Relaxed surfaces of AgI (P4/nmm)

Miller indices refer to the conventional cell with roughly a = 4.3 Å, c = 19.1 Å. A slab's termination, or an adsorbate's site, needn't be the most stable one. Unless it was free, the lattice is the bulk crystal's, which may come from another functional.

A (001) slab (6 Ag and 6 I atoms), relaxed in r2SCAN+rVV10 with the first 4 atoms held:
12
Lattice="4.2939 0 0 0 4.2939 0 0 0 31.1071" pbc="T T F"
I 0 2.147 13.384
Ag 0 0 15.318
Ag 2.147 2.147 15.318
I 2.147 0 17.252
I 0 2.147 7.133
Ag 2.147 0 7.622
Ag 0 2.147 10.053
I 2.147 0 10.494
I 0 2.147 20.062
Ag 0 0 21.995
Ag 2.147 2.147 21.995
I 2.147 0 23.938

A (001) slab (6 Ag and 6 I atoms), relaxed in r2SCAN+rVV10:
12
Lattice="4.2939 0 0 0 4.2939 0 0 0 31.2511" pbc="T T F"
I 0 2.147 7.178
Ag 0 0 9.123
Ag 2.147 2.147 9.123
I 2.147 0 11.057
I 0 2.147 14
Ag 2.147 0 14.332
Ag 0 2.147 16.919
I 2.147 0 17.251
I 0 2.147 20.194
Ag 0 0 22.128
Ag 2.147 2.147 22.128
I 2.147 0 24.073

A (106) slab (30 Ag and 30 I atoms), relaxed in r2SCAN+rVV10 with the first 25 atoms held:
60
Lattice="4.2939 0 0 0 32.3946 0 0 0 29.1898" pbc="T T F"
Ag 2.147 16.106 12.328
I 2.147 21.498 12.319
I 2.147 32.362 12.406
Ag 2.147 2.848 12.643
I 2.147 10.919 12.607
Ag 2.147 24.378 12.556
Ag 0 1.14 13.944
I 0 14.599 13.893
Ag 0 22.67 13.857
I 0 25.55 14.094
I 0 4.02 14.181
Ag 0 9.412 14.172
Ag 2.147 12.691 14.931
I 2.147 18.083 14.922
I 2.147 28.947 15.009
I 2.147 7.504 15.21
Ag 2.147 20.963 15.159
Ag 2.147 31.827 15.246
I 0 11.184 16.496
Ag 0 19.255 16.46
Ag 0 30.12 16.547
I 0 22.135 16.697
I 0 0.605 16.784
Ag 0 5.998 16.775
Ag 2.147 9.276 17.534
I 2.147 16.943 6.984
I 2.147 7.369 7.177
Ag 0 15.775 8.49
Ag 0 7.697 8.836
I 2.147 24.942 9.649
Ag 2.147 17.3 9.715
I 2.147 3.425 9.794
Ag 2.147 6.236 9.977
I 2.147 14.096 10.03
Ag 2.147 27.614 10.44
I 0 29.113 11.212
Ag 0 26.025 11.322
Ag 0 4.624 11.358
I 0 18.098 11.377
I 0 7.511 11.597
Ag 0 12.764 11.663
I 2.147 14.646 17.504
I 2.147 25.47 17.588
I 2.147 3.937 17.657
Ag 2.147 17.527 17.749
Ag 2.147 28.379 17.827
I 0 7.828 19.076
Ag 0 15.811 19.102
Ag 0 26.763 19.167
Ag 0 4.623 19.348
I 0 18.675 19.316
I 0 29.563 19.406
Ag 2.147 14.106 20.255
I 2.147 10.99 20.366
Ag 2.147 25.355 20.351
Ag 2.147 6.14 20.584
Ag 0 12.504 21.092
I 0 15.148 21.964
I 0 25.633 22.013
I 0 4.965 22.085

A (116) slab (36 Ag and 36 I atoms), relaxed in r2SCAN+rVV10 with the first 29 atoms held:
72
Lattice="6.0725 0 0 0 26.7869 0 0 0 28.1602" pbc="T T F"
I 1.518 7.188 11.726
I 1.518 24.966 11.652
Ag 0 0.629 11.854
Ag 3.036 0.629 11.854
Ag 0 9.638 11.928
Ag 3.036 9.638 11.928
I 1.518 16.303 11.898
I 1.518 20.752 11.884
I 1.518 3.08 12.056
I 1.518 12.089 12.131
Ag 4.554 16.545 12.123
Ag 1.518 18.445 13.885
I 4.554 22.901 13.878
I 4.554 5.123 13.952
I 4.554 14.238 14.124
I 4.554 18.687 14.11
Ag 0 25.351 14.08
Ag 3.036 25.351 14.08
Ag 0 7.574 14.154
Ag 3.036 7.574 14.154
I 4.554 1.015 14.282
Ag 1.518 14.48 14.349
I 4.554 10.024 14.356
Ag 4.554 16.38 16.111
I 1.518 20.836 16.104
I 1.518 16.622 16.336
Ag 0 23.286 16.306
Ag 3.036 23.286 16.306
I 1.518 25.737 16.508
I 1.389 16.323 6.669
I 1.44 20.953 6.838
I 1.802 2.715 7.016
I 1.44 11.705 7.187
Ag 0.009 4.309 8.145
Ag 2.323 14.154 8.135
Ag 2.033 18.595 8.181
Ag 6.022 20.675 9.219
Ag 0.584 16.264 9.285
Ag 2.764 21.179 9.299
I 4.577 0.318 9.384
Ag 3.634 2.928 9.466
I 4.576 9.414 9.48
Ag 0.843 2.031 9.557
I 4.304 5.565 9.593
Ag 2.93 11.717 9.638
Ag 6.063 11.871 9.629
I 4.469 18.309 9.614
I 4.534 14.273 9.836
I 4.674 23.096 9.751
Ag 4.516 20.628 11.716
I 1.445 3.08 16.049
I 1.502 12.133 16.215
Ag 2.95 5.495 16.404
Ag 5.865 5.696 16.484
I 1.506 7.95 16.585
Ag 4.568 12.247 16.562
Ag 3.174 1.565 17.441
Ag 5.521 3.218 18.027
Ag 1.455 14.331 18.247
I 4.514 14.568 18.434
I 4.532 9.726 18.582
I 4.906 18.364 18.608
Ag 5.475 21.033 18.635
Ag 2.247 21.884 18.617
I 4.533 23.627 18.775
I 4.359 5.549 18.891
Ag 2.865 11.864 18.963
I 5.005 0.764 19.181
Ag 5.955 11.957 19.179
Ag 3.009 19.548 19.971
I 1.529 13.154 21.019
I 1.229 21.15 21.113

A (103) slab (24 Ag and 24 I atoms), relaxed in r2SCAN+rVV10 with the first 20 atoms held:
48
Lattice="4.2939 0 0 0 23.4862 0 0 0 28.3875" pbc="T T F"
Ag 2.147 5.105 11.531
I 2.147 17.877 12.206
I 2.147 2.311 12.265
I 2.147 10.351 12.404
I 0 14.248 12.393
I 0 22.289 12.532
I 0 6.722 12.592
Ag 0 3.928 13.326
Ag 0 19.494 13.266
Ag 2.147 12.794 14.007
Ag 0 9.45 14.381
Ag 2.147 2.75 15.121
Ag 2.147 18.316 15.061
I 2.147 15.522 15.796
I 2.147 23.442 15.856
I 2.147 7.996 15.994
I 0 11.893 15.983
I 0 19.933 16.122
I 0 4.367 16.182
Ag 0 17.139 16.857
Ag 2.147 23.05 8.426
Ag 2.147 7.412 8.54
I 2.147 20.272 8.499
I 2.147 4.643 8.587
I 0 9.077 8.605
I 2.147 12.407 8.589
I 0 16.697 8.648
I 0 1.237 8.668
Ag 0 13.983 9.478
Ag 0 6.15 9.83
Ag 0 21.803 9.75
Ag 2.147 15.658 10.218
Ag 0 11.394 10.642
Ag 2.147 20.641 11.397
Ag 0 1.603 16.991
Ag 2.147 10.85 17.746
Ag 0 6.586 18.169
Ag 2.147 0.441 18.637
Ag 2.147 16.094 18.557
Ag 2.147 8.261 18.909
I 2.147 5.547 19.74
I 2.147 21.007 19.719
I 0 9.838 19.798
I 2.147 13.167 19.782
Ag 0 14.832 19.848
I 0 17.601 19.8
I 0 1.972 19.888
Ag 0 22.681 19.961

A (102) slab (18 Ag and 18 I atoms), relaxed in r2SCAN+rVV10 with the first 12 atoms held:
36
Lattice="4.2939 0 0 0 21.434 0 0 0 25.5387" pbc="T T F"
I 2.147 14.783 11.134
Ag 2.147 9.465 11.152
I 0 11.237 11.927
I 2.147 6.833 12.344
Ag 2.147 17.46 12.305
Ag 2.147 1.647 12.42
Ag 0 8.605 13.119
I 0 3.419 13.195
Ag 0 14.226 13.234
I 2.147 20.449 13.612
Ag 0 0.787 14.387
I 0 16.903 14.405
I 2.147 16.526 6.909
I 0 12.912 7.506
Ag 2.147 11.279 7.844
I 2.147 8.547 8.313
Ag 0 15.629 8.645
Ag 2.147 3.518 9.044
I 0 5.205 8.989
Ag 0 10.217 9.305
Ag 2.147 17.377 9.5
I 2.147 0.789 9.571
Ag 0 2.478 10.542
I 0 18.885 10.606
I 2.147 12.801 14.933
Ag 2.147 7.774 14.997
I 0 9.463 15.968
Ag 0 14.308 16.039
Ag 2.147 0.035 16.234
I 2.147 5.046 16.549
Ag 0 6.734 16.495
Ag 2.147 16.057 16.894
I 0 1.704 17.226
Ag 0 20.406 17.694
I 2.147 18.773 18.032
I 0 15.16 18.629

A (101) slab (18 Ag and 18 I atoms), relaxed in r2SCAN+rVV10 with the first 12 atoms held:
36
Lattice="4.2939 0 0 0 20.1023 0 0 0 26.3085" pbc="T T F"
Ag 2.147 4.966 11.395
I 0 6.855 11.808
I 2.147 16.679 11.758
Ag 2.147 19.534 12.382
Ag 2.147 11.468 12.816
I 2.147 2.618 13.079
I 0 13.357 13.229
Ag 0 4.507 13.492
Ag 0 16.544 13.926
I 2.147 9.12 14.501
I 0 19.398 14.55
Ag 0 11.009 14.914
I 0 7.855 7.265
I 2.147 17.466 7.335
Ag 2.147 6.208 7.656
I 0 14.063 8.605
I 2.147 3.646 8.756
Ag 2.147 12.475 9.144
Ag 0 16.989 9.236
Ag 0 5.52 9.333
Ag 2.147 18.937 9.626
I 2.147 9.95 10.271
I 0 0.513 10.429
Ag 0 11.837 10.846
Ag 2.147 4.138 15.463
I 2.147 15.463 15.879
I 0 6.025 16.038
Ag 0 17.14 16.682
Ag 2.147 10.455 16.975
Ag 2.147 19.088 17.073
Ag 0 3.501 17.165
I 0 12.329 17.553
I 2.147 1.912 17.703
Ag 0 9.767 18.653
I 2.147 8.12 19.044
I 0 18.611 18.974

A (201) slab (36 Ag and 36 I atoms), relaxed in r2SCAN+rVV10 with the first 26 atoms held:
72
Lattice="4.2939 0 0 0 39.5108 0 0 0 26.9024" pbc="T T F"
I 0 27.664 11.166
I 2.147 10.68 11.468
Ag 0 12.602 11.679
Ag 2.147 32.358 11.679
I 0 34.28 11.889
I 2.147 17.439 12.207
Ag 0 37.523 12.243
Ag 2.147 20.343 12.525
I 0 0.917 12.561
I 2.147 23.586 12.879
Ag 2.147 5.753 13.09
Ag 0 25.508 13.09
I 0 7.676 13.3
I 2.147 30.202 13.603
Ag 2.147 12.369 13.813
Ag 0 32.125 13.813
I 0 14.291 14.023
I 2.147 36.961 14.342
Ag 0 17.534 14.378
Ag 2.147 0.355 14.659
I 0 20.439 14.695
I 2.147 3.597 15.014
Ag 0 5.52 15.224
Ag 2.147 25.275 15.224
I 0 27.198 15.434
I 2.147 10.213 15.737
I 2.147 11.382 6.702
I 0 34.649 7.195
Ag 0 12.821 7.598
I 2.147 17.757 7.775
Ag 2.147 33.069 7.773
I 0 1.581 8.187
I 2.147 24.342 8.215
I 0 8.223 8.622
Ag 2.147 6.601 9.108
Ag 0 25.759 9.134
I 2.147 30.708 9.256
Ag 2.147 12.6 9.429
Ag 0 32.714 9.547
I 0 14.653 9.684
Ag 0 17.701 9.731
Ag 0 38.828 9.711
Ag 2.147 19.62 9.773
I 2.147 37.053 10.035
Ag 2.147 1.208 10.112
I 0 21.29 10.461
I 2.147 4.245 10.634
Ag 0 6.246 10.894
Ag 2.147 25.631 10.944
Ag 0 12.246 15.958
Ag 2.147 31.632 16.008
I 0 33.632 16.268
I 2.147 16.588 16.442
Ag 0 36.669 16.79
I 0 0.824 16.867
Ag 0 18.257 17.13
Ag 2.147 20.177 17.171
I 2.147 23.225 17.218
Ag 2.147 38.561 17.192
Ag 2.147 5.164 17.356
Ag 0 25.278 17.474
I 0 7.169 17.646
Ag 2.147 12.119 17.768
Ag 0 31.277 17.794
I 2.147 29.655 18.281
I 0 13.536 18.687
I 2.147 36.296 18.716
Ag 0 4.809 19.129
I 0 20.121 19.127
Ag 2.147 25.057 19.305
I 2.147 3.228 19.708
I 0 26.496 20.201

A (113) slab (60 Ag and 60 I atoms), relaxed in r2SCAN+rVV10 with the first 42 atoms held:
120
Lattice="12.1449 0 0 3.0362 21.648 0 0 0 28.0654" pbc="T T F"
Ag 4.554 16.001 11.373
Ag 10.627 16.001 11.373
Ag 7.591 18.352 12.463
Ag 13.663 18.352 12.463
I 4.554 18.652 12.602
I 10.627 18.652 12.602
I 4.554 4.45 12.709
I 10.627 4.45 12.709
I 7.591 11.764 12.755
I 13.663 11.764 12.755
Ag 3.036 2.056 13.272
Ag 6.072 2.056 13.272
Ag 9.109 2.056 13.272
Ag 12.145 2.056 13.272
Ag 3.036 9.371 13.318
Ag 6.072 9.371 13.318
Ag 9.109 9.371 13.318
Ag 12.145 9.371 13.318
I 7.591 21.311 13.836
I 13.663 21.311 13.836
I 1.518 6.978 13.882
I 7.591 6.978 13.882
I 4.554 14.424 13.988
I 10.627 14.424 13.988
Ag 7.591 14.724 14.127
Ag 13.663 14.724 14.127
Ag 4.554 17.074 15.217
Ag 10.627 17.074 15.217
I 7.591 17.375 15.357
I 13.663 17.375 15.357
I 1.518 3.172 15.463
I 7.591 3.172 15.463
I 4.554 10.487 15.509
I 10.627 10.487 15.509
Ag 3.036 0.779 16.027
Ag 6.072 0.779 16.027
Ag 9.109 0.779 16.027
Ag 12.145 0.779 16.027
Ag 3.036 8.094 16.073
Ag 6.072 8.094 16.073
Ag 9.109 8.094 16.073
Ag 12.145 8.094 16.073
I 8.029 14.237 6.254
I 14.102 14.237 6.254
I 4.901 7.285 6.467
I 10.974 7.285 6.467
I 4.651 16.877 7.936
I 10.724 16.877 7.936
I 4.411 2.575 8.111
I 10.483 2.575 8.111
Ag 5.141 5.225 8.245
Ag 11.213 5.225 8.245
I 1.406 9.879 8.181
I 7.478 9.879 8.181
Ag 6.209 14.438 8.204
Ag 12.282 14.438 8.204
Ag 2.949 7.257 8.286
Ag 9.021 7.257 8.286
Ag 2.418 12.482 8.268
Ag 8.49 12.482 8.268
Ag 2.824 17.748 9.827
Ag 8.897 17.748 9.827
I 7.713 20.23 9.862
I 13.785 20.23 9.862
I 1.349 5.853 9.993
I 7.422 5.853 9.993
I 4.574 13.107 10.022
I 10.647 13.107 10.022
Ag 5.842 18.225 9.996
Ag 11.915 18.225 9.996
Ag 5.905 3.287 10.406
Ag 11.978 3.287 10.406
Ag 2.975 3.56 10.352
Ag 9.047 3.56 10.352
Ag 2.923 10.624 10.475
Ag 8.996 10.624 10.475
Ag 6.039 10.669 10.518
Ag 12.112 10.669 10.518
I 1.548 1.086 11.046
I 7.621 1.086 11.046
I 4.516 8.322 11.082
I 10.589 8.322 11.082
I 7.57 15.57 11.241
I 13.643 15.57 11.241
I 4.56 5.648 16.582
I 10.632 5.648 16.582
I 4.475 20.01 16.647
I 10.547 20.01 16.647
I 7.612 13.228 16.676
I 13.685 13.228 16.676
Ag 4.632 13.185 16.912
Ag 10.705 13.185 16.912
Ag 8.472 18.265 17.857
Ag 14.545 18.265 17.857
I 4.574 16.217 18.107
I 10.646 16.217 18.107
I 4.574 1.619 18.329
I 10.646 1.619 18.329
Ag 2.941 4.197 18.254
Ag 9.013 4.197 18.254
Ag 6.662 20.634 18.261
Ag 12.734 20.634 18.261
Ag 6.799 6.212 18.359
Ag 12.871 6.212 18.359
I 1.55 8.839 18.36
I 7.623 8.839 18.36
Ag 3.114 14.023 19.231
Ag 9.186 14.023 19.231
Ag 6.37 13.505 19.318
Ag 12.443 13.505 19.318
I 4.439 11.56 19.474
I 10.511 11.56 19.474
Ag 6.958 16.395 19.586
Ag 13.03 16.395 19.586
I 1.059 4.181 20.151
I 7.132 4.181 20.151
I 7.599 19.05 20.319
I 13.671 19.05 20.319
I 7.679 14.592 21.543
I 13.752 14.592 21.543
